Relaxed structures from a DFT study of S on Ti's site in free-standing monolayer TiS3

They can include metastable forms and reference structures, such as a clean host or a free molecule. Learned potentials proposed many of the starting structures, and made any amorphous part.

A slab (S145Ti47, charge -2, net moment 2 μB), relaxed in r2SCAN+rVV10:
192
Lattice="20.407 0 0 0 20.027 0 0 0 22" pbc="T T F"
S 0 1.462 8.016
S 3.43 1.472 8.021
S 6.808 1.483 8.033
S 10.204 1.487 8.026
S 13.6 1.483 8.033
S 16.978 1.472 8.02
S 3.412 3.51 8.031
S 6.799 3.519 8.032
S 10.204 3.522 8.022
S 13.609 3.519 8.032
S 16.996 3.51 8.031
S 0 11.48 8.048
S 10.204 13.518 8.047
S 0 16.48 8.001
S 6.803 16.487 8.046
S 10.204 16.482 8.037
S 13.604 16.487 8.046
S 6.782 18.524 8.036
S 10.204 18.519 8.017
S 13.625 18.523 8.035
S 0.001 3.495 8.069
S 0 6.475 8.089
S 3.388 6.471 8.086
S 6.795 6.485 8.058
S 10.204 6.487 8.054
S 13.613 6.485 8.058
S 17.02 6.471 8.086
S 0 8.511 8.086
S 3.388 8.508 8.072
S 6.794 8.522 8.063
S 10.204 8.524 8.055
S 13.614 8.522 8.063
S 17.019 8.508 8.072
S 3.406 11.476 8.058
S 6.803 11.484 8.054
S 10.204 11.483 8.053
S 13.605 11.484 8.054
S 17.001 11.476 8.058
S 0 13.516 8.07
S 3.396 13.513 8.054
S 6.798 13.519 8.052
S 13.61 13.519 8.052
S 17.011 13.512 8.054
S 3.41 16.493 8.063
S 16.998 16.493 8.063
S 0 18.512 8.118
S 3.362 18.528 8.078
S 17.045 18.528 8.077
Ti 1.751 2.462 9.522
Ti 8.506 2.503 9.534
Ti 11.902 2.503 9.534
Ti 18.657 2.462 9.522
Ti 8.503 17.508 9.535
Ti 11.904 17.508 9.534
Ti 5.113 2.497 9.552
Ti 15.295 2.497 9.552
Ti 1.697 7.498 9.592
Ti 5.1 7.498 9.572
Ti 8.502 7.504 9.56
Ti 11.906 7.503 9.56
Ti 15.308 7.498 9.572
Ti 18.711 7.497 9.592
Ti 1.703 12.492 9.564
Ti 5.101 12.502 9.563
Ti 8.503 12.504 9.557
Ti 11.905 12.504 9.557
Ti 15.306 12.502 9.563
Ti 18.705 12.492 9.564
Ti 1.672 17.46 9.595
Ti 5.097 17.51 9.559
Ti 15.311 17.509 9.559
Ti 18.735 17.46 9.594
S 8.502 5.005 10.441
S 11.906 5.005 10.441
S 1.712 14.986 10.447
S 8.503 15.007 10.443
S 11.905 15.007 10.443
S 18.695 14.985 10.447
S 5.118 20.02 10.441
S 8.516 20.018 10.408
S 11.892 20.018 10.408
S 15.29 20.02 10.44
S 1.742 0.023 10.463
S 18.665 0.022 10.462
S 1.678 4.961 10.498
S 5.097 5 10.455
S 15.31 5 10.455
S 18.73 4.961 10.498
S 1.7 9.996 10.469
S 5.099 10.001 10.462
S 8.502 10.003 10.455
S 11.906 10.003 10.455
S 15.308 10.001 10.462
S 18.708 9.996 10.469
S 5.102 15.008 10.452
S 15.305 15.008 10.452
S 0.001 2.508 11.274
S 3.422 2.496 11.328
S 6.814 2.501 11.31
S 10.204 2.503 11.3
S 13.594 2.5 11.31
S 16.986 2.495 11.327
S 3.401 7.493 11.344
S 6.803 7.5 11.33
S 10.204 7.503 11.324
S 13.604 7.5 11.33
S 17.007 7.493 11.344
S 0 12.498 11.33
S 3.402 12.503 11.331
S 6.804 12.506 11.325
S 10.204 12.507 11.322
S 13.604 12.505 11.325
S 17.005 12.503 11.331
S 0 17.418 11.307
S 3.409 17.51 11.334
S 6.814 17.51 11.305
S 10.204 17.511 11.296
S 13.593 17.51 11.305
S 16.998 17.51 11.334
S 0 7.505 11.364
S 0.002 0.468 12.004
Ti 6.832 0.013 12.178
Ti 10.204 0.015 12.174
Ti 13.576 0.013 12.178
Ti 3.409 4.991 12.234
Ti 6.808 4.996 12.212
Ti 10.204 4.998 12.205
Ti 13.6 4.995 12.212
Ti 16.999 4.991 12.234
Ti 0 10.017 12.239
Ti 3.403 10.009 12.231
Ti 6.804 10.004 12.223
Ti 10.204 10.005 12.22
Ti 13.604 10.004 12.223
Ti 17.005 10.008 12.231
Ti 0 15.013 12.207
Ti 3.398 15.017 12.224
Ti 6.801 15.014 12.212
Ti 10.204 15.015 12.207
Ti 13.606 15.014 12.212
Ti 17.01 15.017 12.223
Ti 0.001 5.076 12.296
Ti 3.46 19.996 12.269
Ti 16.947 19.995 12.268
S 1.68 0.982 13.618
S 18.729 0.981 13.618
S 8.508 1.014 13.706
S 11.9 1.014 13.706
S 5.111 3.962 13.713
S 8.507 3.977 13.714
S 11.901 3.977 13.714
S 15.297 3.962 13.713
S 5.119 5.999 13.741
S 8.509 6.013 13.716
S 11.898 6.013 13.716
S 15.289 5.998 13.741
S 5.104 8.981 13.728
S 8.504 8.988 13.731
S 11.903 8.988 13.731
S 15.303 8.981 13.728
S 1.704 11.046 13.727
S 5.106 11.018 13.74
S 8.505 11.024 13.725
S 11.902 11.024 13.725
S 15.301 11.018 13.74
S 18.703 11.046 13.727
S 1.71 14.029 13.743
S 5.112 13.988 13.708
S 8.507 13.997 13.711
S 11.9 13.997 13.711
S 15.295 13.988 13.708
S 18.697 14.029 13.743
S 5.093 16.024 13.738
S 8.501 16.034 13.719
S 11.906 16.034 13.719
S 15.315 16.024 13.738
S 1.685 16.071 13.69
S 18.722 16.07 13.69
S 5.275 18.983 13.694
S 8.548 19.007 13.665
S 11.86 19.006 13.665
S 15.133 18.982 13.693
S 5.114 0.981 13.772
S 15.294 0.981 13.771
S 1.699 4.004 13.78
S 18.709 4.003 13.779
S 1.736 6.042 13.762
S 18.672 6.041 13.762
S 1.702 9.01 13.756
S 18.705 9.01 13.755
S 2.056 19.068 13.999
S 18.352 19.068 13.997

A slab (S145Ti47, charge -2), relaxed in HSE06:
192
Lattice="20.373 0 0 0 20.0266 0 0 0 22" pbc="T T F"
S 20.344 3.512 7.647
S 3.408 8.505 7.65
S 0.004 11.492 7.637
S 20.346 16.512 7.582
S 16.98 18.531 7.649
S 6.738 1.474 7.696
S 10.173 1.482 7.656
S 13.602 1.479 7.674
S 17.014 1.48 7.722
S 3.39 3.49 7.676
S 6.776 3.5 7.692
S 10.173 3.508 7.67
S 13.573 3.506 7.674
S 16.952 3.509 7.686
S 0.007 6.486 7.686
S 3.398 6.478 7.688
S 6.793 6.484 7.67
S 10.191 6.483 7.67
S 13.588 6.483 7.67
S 16.983 6.486 7.67
S -0.002 8.514 7.653
S 6.801 8.511 7.671
S 10.19 8.51 7.67
S 13.581 8.51 7.669
S 16.971 8.514 7.663
S 3.414 11.475 7.665
S 6.801 11.493 7.663
S 10.191 11.488 7.669
S 13.58 11.493 7.66
S 16.971 11.483 7.656
S 0.01 13.52 7.676
S 3.407 13.502 7.656
S 6.798 13.52 7.676
S 10.191 13.516 7.665
S 13.585 13.521 7.664
S 16.982 13.512 7.65
S 3.417 16.481 7.687
S 6.779 16.506 7.676
S 10.178 16.491 7.664
S 13.572 16.507 7.659
S 16.942 16.5 7.666
S 0.029 18.536 7.73
S 3.394 18.51 7.705
S 6.775 18.532 7.707
S 10.183 18.519 7.655
S 13.588 18.535 7.671
S 0.013 1.49 7.799
S 3.333 1.466 7.788
Ti 11.888 2.488 9.15
Ti 1.704 12.486 9.144
Ti 18.673 12.497 9.143
Ti 11.89 17.514 9.149
Ti 18.647 17.536 9.147
Ti 5.057 2.509 9.206
Ti 8.476 2.485 9.158
Ti 15.295 2.488 9.181
Ti 18.667 2.5 9.216
Ti 1.699 7.517 9.157
Ti 5.097 7.503 9.162
Ti 8.494 7.495 9.161
Ti 11.891 7.495 9.16
Ti 15.286 7.499 9.161
Ti 18.672 7.51 9.159
Ti 5.1 12.499 9.16
Ti 8.497 12.503 9.16
Ti 11.892 12.506 9.156
Ti 15.285 12.506 9.15
Ti 1.675 17.406 9.165
Ti 5.088 17.504 9.199
Ti 8.493 17.507 9.157
Ti 15.287 17.528 9.165
Ti 1.639 2.617 9.255
S 11.886 5.005 10.05
S 1.703 10.003 10.042
S 5.103 10.004 10.049
S 11.888 10.003 10.049
S 15.279 10.005 10.045
S 18.675 10.007 10.04
S 1.722 14.944 10.031
S 11.887 15 10.044
S 15.279 15.001 10.037
S 18.667 14.968 10.019
S 8.492 20.012 10.038
S 11.861 20.016 10.033
S 5.098 5.019 10.064
S 8.489 5.002 10.054
S 15.282 5.01 10.057
S 18.665 5.044 10.054
S 1.708 5.061 10.061
S 8.495 10.001 10.051
S 5.102 14.989 10.064
S 8.493 14.995 10.052
S 1.782 20.005 10.132
S 5.061 19.989 10.137
S 15.26 20.016 10.081
S 18.6 20.009 10.099
S 20.366 17.322 10.833
S 6.792 2.5 10.922
S 10.183 2.503 10.9
S 13.57 2.511 10.909
S 16.973 2.524 10.947
S 0 7.533 10.909
S 3.402 7.523 10.913
S 6.797 7.505 10.914
S 10.191 7.503 10.912
S 13.585 7.506 10.912
S 16.977 7.519 10.915
S 0.003 12.485 10.896
S 3.4 12.488 10.908
S 6.799 12.495 10.912
S 10.194 12.501 10.91
S 13.588 12.502 10.906
S 16.979 12.498 10.9
S 6.806 17.487 10.919
S 10.189 17.5 10.901
S 13.577 17.495 10.902
S 16.983 17.489 10.914
S 0.002 2.643 10.951
S 3.399 2.563 10.959
S 3.383 17.439 10.959
Ti 10.197 0 11.79
Ti 3.393 5.014 11.826
Ti 6.793 4.995 11.812
Ti 10.194 4.991 11.801
Ti 13.595 4.988 11.806
Ti 16.99 4.989 11.819
Ti 20.366 5.028 11.812
Ti -0.001 10.008 11.797
Ti 3.397 10.004 11.801
Ti 6.796 10 11.805
Ti 10.194 10.001 11.803
Ti 13.59 10.005 11.801
Ti 16.981 10.008 11.797
Ti -0.001 14.974 11.779
Ti 3.388 14.986 11.822
Ti 6.795 14.999 11.811
Ti 10.198 15.013 11.8
Ti 13.598 15.023 11.795
Ti 16.991 15.025 11.788
Ti 6.808 20.009 11.792
Ti 13.585 20.023 11.8
S 0.867 19.543 11.913
Ti 17.048 20.022 11.905
Ti 3.387 19.824 12.019
S 1.693 16.058 13.244
S 18.717 16.057 13.228
S 1.716 0.954 13.286
S 8.467 0.997 13.295
S 11.822 1.005 13.294
S 15.141 1.009 13.315
S 1.703 4.019 13.322
S 5.107 3.977 13.291
S 8.502 3.979 13.295
S 11.895 3.978 13.293
S 15.296 3.976 13.302
S 18.71 3.962 13.273
S 1.704 6.049 13.303
S 5.107 6.004 13.324
S 8.496 6.006 13.296
S 11.88 6.005 13.292
S 15.266 6.005 13.299
S 18.653 6.002 13.322
S 1.7 9.011 13.305
S 5.098 8.98 13.282
S 8.496 8.987 13.293
S 11.891 8.99 13.292
S 15.285 8.995 13.291
S 18.677 8.996 13.287
S 1.7 11.039 13.268
S 5.097 11.007 13.302
S 8.494 11.014 13.294
S 11.888 11.017 13.292
S 15.283 11.023 13.288
S 18.678 11.027 13.283
S 1.694 14.028 13.336
S 5.11 13.967 13.294
S 8.506 13.991 13.293
S 11.894 14.001 13.284
S 15.281 14.013 13.282
S 18.659 14.022 13.298
S 5.085 15.993 13.314
S 8.491 16.018 13.297
S 11.893 16.028 13.29
S 15.302 16.041 13.277
S 8.555 19.002 13.276
S 11.871 19.007 13.279
S 15.197 19.013 13.311
S 5.108 0.927 13.365
S 5.316 18.947 13.352
S 18.46 19.012 13.544
S 18.347 1.015 13.601
S 2.39 19.469 14.418

A slab (S145Ti47, charge +1, net moment 1 μB), relaxed in HSE06:
192
Lattice="20.373 0 0 0 20.0266 0 0 0 22" pbc="T T F"
S 6.778 1.498 8.037
S 10.195 1.498 8.028
S 6.798 3.522 8.047
S 10.197 3.522 8.043
S 0.008 3.56 8.022
S 3.414 16.508 8.041
S 6.793 16.497 8.047
S 10.195 16.491 8.041
S 3.422 18.536 8.034
S 6.796 18.521 8.045
S 10.192 18.516 8.04
S 20.34 18.518 8.038
S 3.361 1.505 8.073
S 13.616 1.492 8.056
S 17.034 1.471 8.145
S 20.37 1.54 8.116
S 3.412 3.529 8.058
S 13.594 3.516 8.068
S 16.981 3.493 8.068
S -0.001 6.508 8.078
S 3.393 6.512 8.061
S 6.788 6.501 8.061
S 10.188 6.497 8.06
S 13.587 6.494 8.066
S 16.982 6.493 8.078
S 0.001 8.53 8.06
S 3.404 8.535 8.068
S 6.796 8.524 8.064
S 10.191 8.521 8.065
S 13.583 8.518 8.07
S 16.97 8.517 8.062
S 3.381 11.51 8.074
S 6.78 11.496 8.069
S 10.183 11.491 8.065
S 13.584 11.491 8.07
S 16.983 11.496 8.08
S 20.369 11.49 8.094
S 3.373 13.534 8.099
S 6.78 13.52 8.066
S 10.183 13.515 8.063
S 13.583 13.515 8.071
S 16.982 13.52 8.097
S 20.364 13.513 8.098
S 0.015 16.497 8.091
S 13.595 16.496 8.057
S 16.977 16.49 8.055
S 13.583 18.521 8.069
S 16.948 18.517 8.066
Ti 5.098 2.511 9.537
Ti 8.495 2.506 9.518
Ti 11.888 2.502 9.527
Ti 5.098 7.514 9.549
Ti 8.491 7.508 9.546
Ti 11.885 7.504 9.549
Ti 8.486 12.506 9.548
Ti 1.754 17.549 9.501
Ti 5.117 17.514 9.543
Ti 8.498 17.506 9.523
Ti 11.877 17.505 9.534
Ti 18.627 17.48 9.526
Ti 15.285 2.505 9.568
Ti 1.688 2.577 9.563
Ti 18.722 2.603 9.604
Ti 1.704 7.523 9.55
Ti 15.278 7.504 9.557
Ti 18.672 7.521 9.553
Ti 1.691 12.498 9.577
Ti 5.091 12.511 9.558
Ti 11.879 12.503 9.551
Ti 15.271 12.5 9.563
Ti 18.67 12.493 9.579
Ti 15.256 17.499 9.565
S 1.716 5.036 10.44
S 5.099 5.007 10.44
S 8.493 5.003 10.433
S 11.889 5.001 10.439
S 18.669 5.034 10.449
S 8.487 10.01 10.448
S 5.083 15.019 10.447
S 8.485 15.011 10.434
S 11.881 15.009 10.439
S 1.694 19.981 10.419
S 5.092 20.02 10.421
S 8.499 20.018 10.394
S 11.876 20.015 10.407
S 15.284 4.998 10.455
S 1.697 10.013 10.462
S 5.091 10.015 10.454
S 11.883 10.008 10.45
S 15.279 10.005 10.457
S 18.672 10.01 10.463
S 15.278 15.006 10.456
S 18.696 15.028 10.498
S 1.654 15.052 10.5
S 15.289 20.009 10.458
S 18.677 19.979 10.473
S 3.405 2.497 11.306
S 6.802 2.496 11.283
S 10.186 2.496 11.28
S 13.57 2.492 11.301
S 16.979 2.502 11.335
S 0.022 2.6 11.302
S 0.002 7.516 11.31
S 3.401 7.513 11.311
S 6.794 7.507 11.306
S 10.187 7.504 11.306
S 13.58 7.502 11.312
S 16.978 7.507 11.316
S 3.391 12.522 11.321
S 6.789 12.517 11.311
S 10.182 12.511 11.307
S 13.576 12.509 11.315
S 16.971 12.509 11.326
S 20.37 12.484 11.347
S 0.04 17.532 11.264
S 3.405 17.52 11.305
S 6.802 17.517 11.29
S 10.184 17.511 11.289
S 13.571 17.509 11.309
S 16.973 17.492 11.326
S 20.233 19.588 11.807
Ti 6.829 20.023 12.15
Ti 0.006 5.019 12.2
Ti 3.403 5.011 12.204
Ti 6.798 5.003 12.194
Ti 10.189 4.999 12.193
Ti 13.583 4.998 12.205
Ti 16.981 4.997 12.222
Ti -0.001 9.983 12.227
Ti 3.399 10.001 12.216
Ti 6.793 10.008 12.208
Ti 10.185 10.006 12.207
Ti 13.577 10.002 12.212
Ti 16.971 9.993 12.22
Ti 3.404 15.01 12.216
Ti 6.797 15.017 12.197
Ti 10.181 15.013 12.195
Ti 13.566 15.008 12.207
Ti 16.957 14.997 12.228
Ti 3.46 20.024 12.222
Ti 10.179 20.015 12.164
Ti 13.53 20.004 12.183
Ti 16.864 0.007 12.321
Ti 20.362 14.866 12.291
S 8.491 1.008 13.647
S 18.663 19.008 13.554
S 5.185 1.003 13.696
S 11.824 1.002 13.654
S 15.094 1.023 13.694
S 1.695 3.981 13.66
S 5.096 3.989 13.68
S 8.492 3.987 13.68
S 11.887 3.985 13.685
S 15.29 3.995 13.71
S 18.702 3.954 13.658
S 1.714 6.004 13.708
S 5.109 6.012 13.687
S 8.495 6.011 13.678
S 11.88 6.008 13.684
S 15.27 6.018 13.685
S 18.671 5.981 13.723
S 1.705 8.975 13.701
S 5.099 8.993 13.696
S 8.488 8.994 13.692
S 11.878 8.991 13.693
S 15.271 8.993 13.708
S 18.67 8.959 13.69
S 1.696 10.998 13.709
S 5.093 11.017 13.698
S 8.488 11.018 13.694
S 11.881 11.015 13.696
S 15.276 11.016 13.693
S 18.674 10.982 13.723
S 18.622 13.937 13.735
S 5.114 14.005 13.689
S 8.489 14.005 13.681
S 11.869 13.999 13.685
S 15.252 14.006 13.713
S 1.662 15.989 13.709
S 5.08 16.029 13.691
S 8.482 16.029 13.684
S 11.875 16.023 13.689
S 15.272 16.03 13.685
S 18.685 15.962 13.745
S 5.176 19.014 13.688
S 8.498 19.012 13.659
S 11.859 19.005 13.674
S 1.748 13.967 13.752
S 15.219 19.03 13.779
S 2.048 0.979 13.936
S 1.974 19.047 13.868
S 18.32 0.909 13.978

A slab (S145Ti47, charge +2), relaxed in HSE06:
192
Lattice="20.373 0 0 0 20.0266 0 0 0 22" pbc="T T F"
S 3.423 18.528 7.942
S 3.362 1.519 7.992
S 6.79 1.511 7.97
S 10.193 1.512 7.977
S 13.612 1.495 8.011
S 3.406 3.542 7.992
S 6.805 3.534 7.995
S 10.199 3.534 8.003
S 13.595 3.518 8.026
S 16.978 3.487 8.028
S 20.37 3.565 7.975
S 0.001 6.509 8.037
S 3.395 6.515 8.02
S 6.788 6.504 8.021
S 10.187 6.498 8.02
S 13.588 6.494 8.025
S 16.983 6.491 8.039
S 0.001 8.53 8.022
S 3.405 8.537 8.031
S 6.797 8.526 8.027
S 10.191 8.52 8.026
S 13.583 8.516 8.03
S 16.97 8.513 8.021
S 3.378 11.506 8.032
S 6.777 11.487 8.027
S 10.182 11.478 8.025
S 13.585 11.484 8.027
S 16.983 11.491 8.04
S 6.778 13.509 8.019
S 10.182 13.499 8.013
S 13.583 13.507 8.028
S 0.012 16.499 8.047
S 3.408 16.501 7.974
S 6.799 16.475 7.97
S 10.212 16.457 7.984
S 13.609 16.486 8.008
S 16.986 16.488 8.021
S 6.816 18.499 7.956
S 10.21 18.48 7.96
S 13.591 18.51 8.02
S 16.952 18.514 8.03
S 20.325 18.519 7.991
S 17.032 1.466 8.111
S 20.358 1.545 8.059
S 20.367 11.488 8.051
S 3.371 13.528 8.055
S 16.981 13.513 8.054
S 20.362 13.51 8.058
Ti 5.12 17.509 9.447
Ti 8.514 17.472 9.443
Ti 1.753 17.564 9.43
Ti 5.092 2.516 9.454
Ti 8.499 2.516 9.465
Ti 11.895 2.509 9.482
Ti 15.284 2.505 9.527
Ti 1.683 2.575 9.491
Ti 1.703 7.523 9.509
Ti 5.097 7.515 9.509
Ti 8.492 7.509 9.505
Ti 11.886 7.504 9.508
Ti 15.279 7.503 9.516
Ti 18.672 7.52 9.512
Ti 1.688 12.494 9.534
Ti 5.089 12.507 9.512
Ti 8.485 12.497 9.501
Ti 11.881 12.493 9.505
Ti 15.272 12.494 9.519
Ti 18.668 12.488 9.536
Ti 11.89 17.484 9.479
Ti 15.26 17.491 9.522
Ti 18.628 17.475 9.494
Ti 18.722 2.605 9.565
S 5.133 0.011 10.315
S 1.707 19.993 10.318
S 8.572 19.996 10.26
S 11.873 20.009 10.35
S 1.719 5.031 10.394
S 5.103 4.997 10.397
S 8.492 4.992 10.395
S 11.89 4.995 10.401
S 15.284 4.993 10.416
S 18.667 5.03 10.408
S 1.698 10.013 10.424
S 5.09 10.013 10.417
S 8.485 10.008 10.411
S 11.883 10.003 10.411
S 15.279 10.002 10.418
S 18.672 10.007 10.424
S 5.081 15.029 10.392
S 8.484 15.01 10.382
S 11.884 15.004 10.393
S 15.278 15.005 10.416
S 15.276 20.008 10.413
S 18.676 19.977 10.445
S 18.691 15.027 10.458
S 1.65 15.067 10.453
S 3.406 2.481 11.236
S 6.774 2.466 11.245
S 10.18 2.485 11.236
S 0.06 17.527 11.232
S 3.419 17.546 11.22
S 6.795 17.525 11.213
S 10.185 17.507 11.228
S 13.564 2.484 11.263
S 16.973 2.495 11.299
S 0.028 2.596 11.255
S 0.004 7.51 11.271
S 3.401 7.507 11.273
S 6.795 7.502 11.269
S 10.187 7.499 11.267
S 13.581 7.498 11.273
S 16.978 7.502 11.277
S 3.39 12.53 11.28
S 6.787 12.521 11.267
S 10.181 12.51 11.263
S 13.575 12.506 11.274
S 16.97 12.507 11.286
S 20.37 12.484 11.307
S 13.569 17.509 11.265
S 16.971 17.497 11.293
S 20.187 19.561 11.819
Ti 6.967 20.024 11.909
Ti 3.429 0.005 12.009
Ti 10.216 0 12.102
Ti 6.795 15.014 12.149
Ti 10.182 15.006 12.148
Ti 13.532 20.007 12.138
Ti 0.006 5.013 12.153
Ti 3.403 5.011 12.159
Ti 6.803 5.013 12.157
Ti 10.194 5.004 12.157
Ti 13.586 5.002 12.169
Ti 16.981 4.999 12.185
Ti 3.398 10.001 12.181
Ti 6.792 10.008 12.174
Ti 10.185 10.004 12.17
Ti 13.578 9.999 12.175
Ti 16.971 9.99 12.183
Ti 20.371 9.981 12.19
Ti 20.359 14.864 12.247
Ti 3.403 15.013 12.167
Ti 13.566 15 12.167
Ti 16.954 14.989 12.191
Ti 16.845 0.014 12.269
S 8.495 19.011 13.537
S 18.682 19.027 13.507
S 8.352 1 13.567
S 11.783 1.001 13.624
S 1.702 3.96 13.605
S 5.114 3.988 13.632
S 8.503 3.988 13.639
S 11.891 3.985 13.644
S 18.706 3.952 13.617
S 5.099 6.011 13.646
S 8.492 6.011 13.642
S 11.878 6.008 13.649
S 8.487 14.004 13.629
S 11.864 13.995 13.641
S 8.477 16.027 13.636
S 11.87 16.018 13.643
S 15.268 16.022 13.648
S 5.077 16.053 13.627
S 11.863 19.003 13.617
S 5.189 19.153 13.609
S 15.072 1.017 13.664
S 15.293 3.994 13.671
S 1.714 5.983 13.675
S 15.271 6.017 13.651
S 18.675 5.977 13.681
S 1.704 8.971 13.658
S 5.099 9.001 13.668
S 8.488 8.996 13.654
S 11.877 8.99 13.655
S 15.271 8.991 13.67
S 18.67 8.958 13.654
S 1.696 10.993 13.677
S 5.093 11.024 13.654
S 8.489 11.018 13.656
S 11.882 11.013 13.657
S 15.277 11.013 13.656
S 18.674 10.98 13.683
S 18.622 13.936 13.699
S 1.752 13.971 13.702
S 5.114 14.029 13.651
S 15.249 13.998 13.673
S 1.664 15.992 13.662
S 18.684 15.96 13.702
S 15.224 19.026 13.733
S 2.16 19.036 13.815
S 18.289 0.904 13.953
S 4.744 1.028 14.026
S 2.471 0.939 14.058

A slab (S145Ti47), relaxed in HSE06:
192
Lattice="20.373 0 0 0 20.0266 0 0 0 22" pbc="T T F"
S 10.176 1.489 7.641
S 13.592 1.497 7.628
S 0 3.547 7.642
S 13.572 3.522 7.643
S 16.973 3.528 7.648
S 0.004 8.523 7.649
S 3.412 8.505 7.645
S 0.01 11.484 7.63
S 16.974 11.48 7.643
S 3.41 13.497 7.648
S 13.587 13.511 7.649
S 16.985 13.505 7.642
S 0.014 16.474 7.567
S 10.185 16.488 7.645
S 13.572 16.491 7.629
S 16.964 16.486 7.61
S 10.187 18.513 7.635
S 13.586 18.516 7.621
S 17 18.512 7.628
S 6.745 1.477 7.687
S 17.021 1.504 7.681
S 3.397 3.488 7.682
S 6.775 3.502 7.685
S 10.174 3.513 7.652
S 0.009 6.498 7.672
S 3.402 6.481 7.68
S 6.796 6.486 7.663
S 10.192 6.487 7.66
S 13.588 6.493 7.657
S 16.983 6.499 7.657
S 6.801 8.511 7.664
S 10.189 8.512 7.661
S 13.581 8.517 7.659
S 16.972 8.523 7.655
S 3.421 11.473 7.655
S 6.806 11.489 7.656
S 10.194 11.486 7.659
S 13.582 11.486 7.651
S 0.013 13.508 7.663
S 6.801 13.514 7.664
S 10.193 13.511 7.654
S 3.435 16.479 7.682
S 6.789 16.499 7.668
S 0.038 18.496 7.706
S 3.393 18.505 7.706
S 6.778 18.524 7.688
S 0.02 1.526 7.767
S 3.341 1.466 7.786
Ti 8.477 2.493 9.143
Ti 11.882 2.5 9.124
Ti 15.284 2.51 9.118
Ti 1.708 7.521 9.146
Ti 8.494 7.497 9.15
Ti 11.888 7.501 9.146
Ti 15.283 7.507 9.144
Ti 18.675 7.52 9.142
Ti 1.714 12.48 9.132
Ti 5.107 12.495 9.148
Ti 8.498 12.5 9.146
Ti 11.891 12.501 9.141
Ti 15.285 12.499 9.133
Ti 18.679 12.488 9.127
Ti 8.496 17.501 9.137
Ti 11.887 17.505 9.12
Ti 15.282 17.503 9.099
Ti 18.684 17.461 9.106
Ti 5.073 2.506 9.202
Ti 1.662 2.618 9.248
Ti 18.692 2.559 9.179
Ti 5.102 7.503 9.152
Ti 1.699 17.39 9.161
Ti 5.105 17.5 9.189
S 8.491 4.997 10.044
S 11.887 4.997 10.034
S 15.28 5.006 10.037
S 18.661 5.046 10.041
S 1.709 10.002 10.035
S 5.107 10.003 10.042
S 8.498 10 10.044
S 11.89 10.003 10.041
S 15.282 10.005 10.038
S 18.676 10.008 10.034
S 1.732 14.946 10.023
S 8.499 15 10.04
S 11.89 15.009 10.027
S 15.281 15.005 10.016
S 18.667 14.971 10.004
S 8.515 20.012 10.011
S 11.891 20.018 9.999
S 15.247 20.016 10.004
S 18.715 20.009 10.022
S 5.1 5.01 10.06
S 1.715 5.056 10.056
S 5.109 14.993 10.055
S 1.782 20.021 10.116
S 5.094 19.992 10.12
S 20.363 17.314 10.825
S 6.805 2.494 10.92
S 10.195 2.494 10.886
S 13.584 2.487 10.884
S 16.952 2.507 10.895
S 20.36 2.653 10.94
S 0.001 7.53 10.899
S 3.406 7.519 10.908
S 6.8 7.5 10.909
S 10.194 7.498 10.904
S 13.586 7.502 10.902
S 16.977 7.514 10.905
S 0.006 12.489 10.885
S 3.406 12.49 10.901
S 6.804 12.497 10.905
S 10.198 12.504 10.9
S 13.591 12.508 10.895
S 16.982 12.504 10.89
S 6.822 17.492 10.911
S 10.202 17.509 10.884
S 13.592 17.521 10.874
S 16.968 17.501 10.858
S 3.404 2.547 10.964
S 3.396 17.449 10.955
Ti 17.094 20.016 11.528
Ti 10.19 20.023 11.749
Ti 13.558 20.02 11.736
Ti 0.003 5.043 11.799
Ti 3.403 5.017 11.827
Ti 6.797 4.998 11.81
Ti 10.19 4.995 11.793
Ti 13.585 5 11.789
Ti 16.982 5.021 11.801
Ti 0.006 10.01 11.792
Ti 3.404 10.005 11.799
Ti 6.8 9.999 11.802
Ti 10.194 10.001 11.799
Ti 13.588 10.006 11.796
Ti 16.982 10.01 11.794
Ti 0.013 14.969 11.766
Ti 3.403 14.983 11.818
Ti 6.802 14.995 11.806
Ti 10.197 15.007 11.79
Ti 13.591 15.012 11.776
Ti 16.989 15 11.77
Ti 6.833 20.009 11.782
S 0.966 19.575 11.941
Ti 3.444 19.841 12.001
S 18.69 3.979 13.249
S 15.305 16.046 13.229
S 18.703 16.046 13.214
S 1.694 16.053 13.235
S 1.813 0.963 13.327
S 8.527 0.995 13.274
S 11.887 0.994 13.266
S 1.691 4.031 13.316
S 5.105 3.979 13.288
S 8.503 3.983 13.289
S 11.897 3.981 13.277
S 15.293 3.979 13.259
S 5.113 6.004 13.321
S 8.503 6.008 13.287
S 11.884 6.006 13.278
S 15.264 6.003 13.297
S 18.656 6.005 13.325
S 1.707 6.057 13.29
S 1.701 9.015 13.299
S 5.101 8.98 13.276
S 8.499 8.988 13.288
S 11.894 8.991 13.284
S 15.287 8.999 13.284
S 18.68 9 13.277
S 1.704 11.04 13.26
S 5.101 11.005 13.297
S 8.498 11.013 13.287
S 11.891 11.016 13.285
S 15.284 11.025 13.278
S 18.681 11.025 13.277
S 1.698 14.025 13.32
S 5.117 13.964 13.284
S 8.514 13.989 13.283
S 11.899 13.999 13.267
S 15.281 14.022 13.283
S 18.665 14.021 13.291
S 5.092 15.988 13.31
S 8.5 16.014 13.288
S 11.902 16.023 13.274
S 5.351 18.942 13.335
S 8.595 19 13.259
S 11.911 19.008 13.254
S 5.159 0.923 13.369
S 15.05 0.973 13.531
S 15.06 19.039 13.549
S 17.79 0.956 13.61
S 17.754 19.032 13.617
S 2.418 19.44 14.433
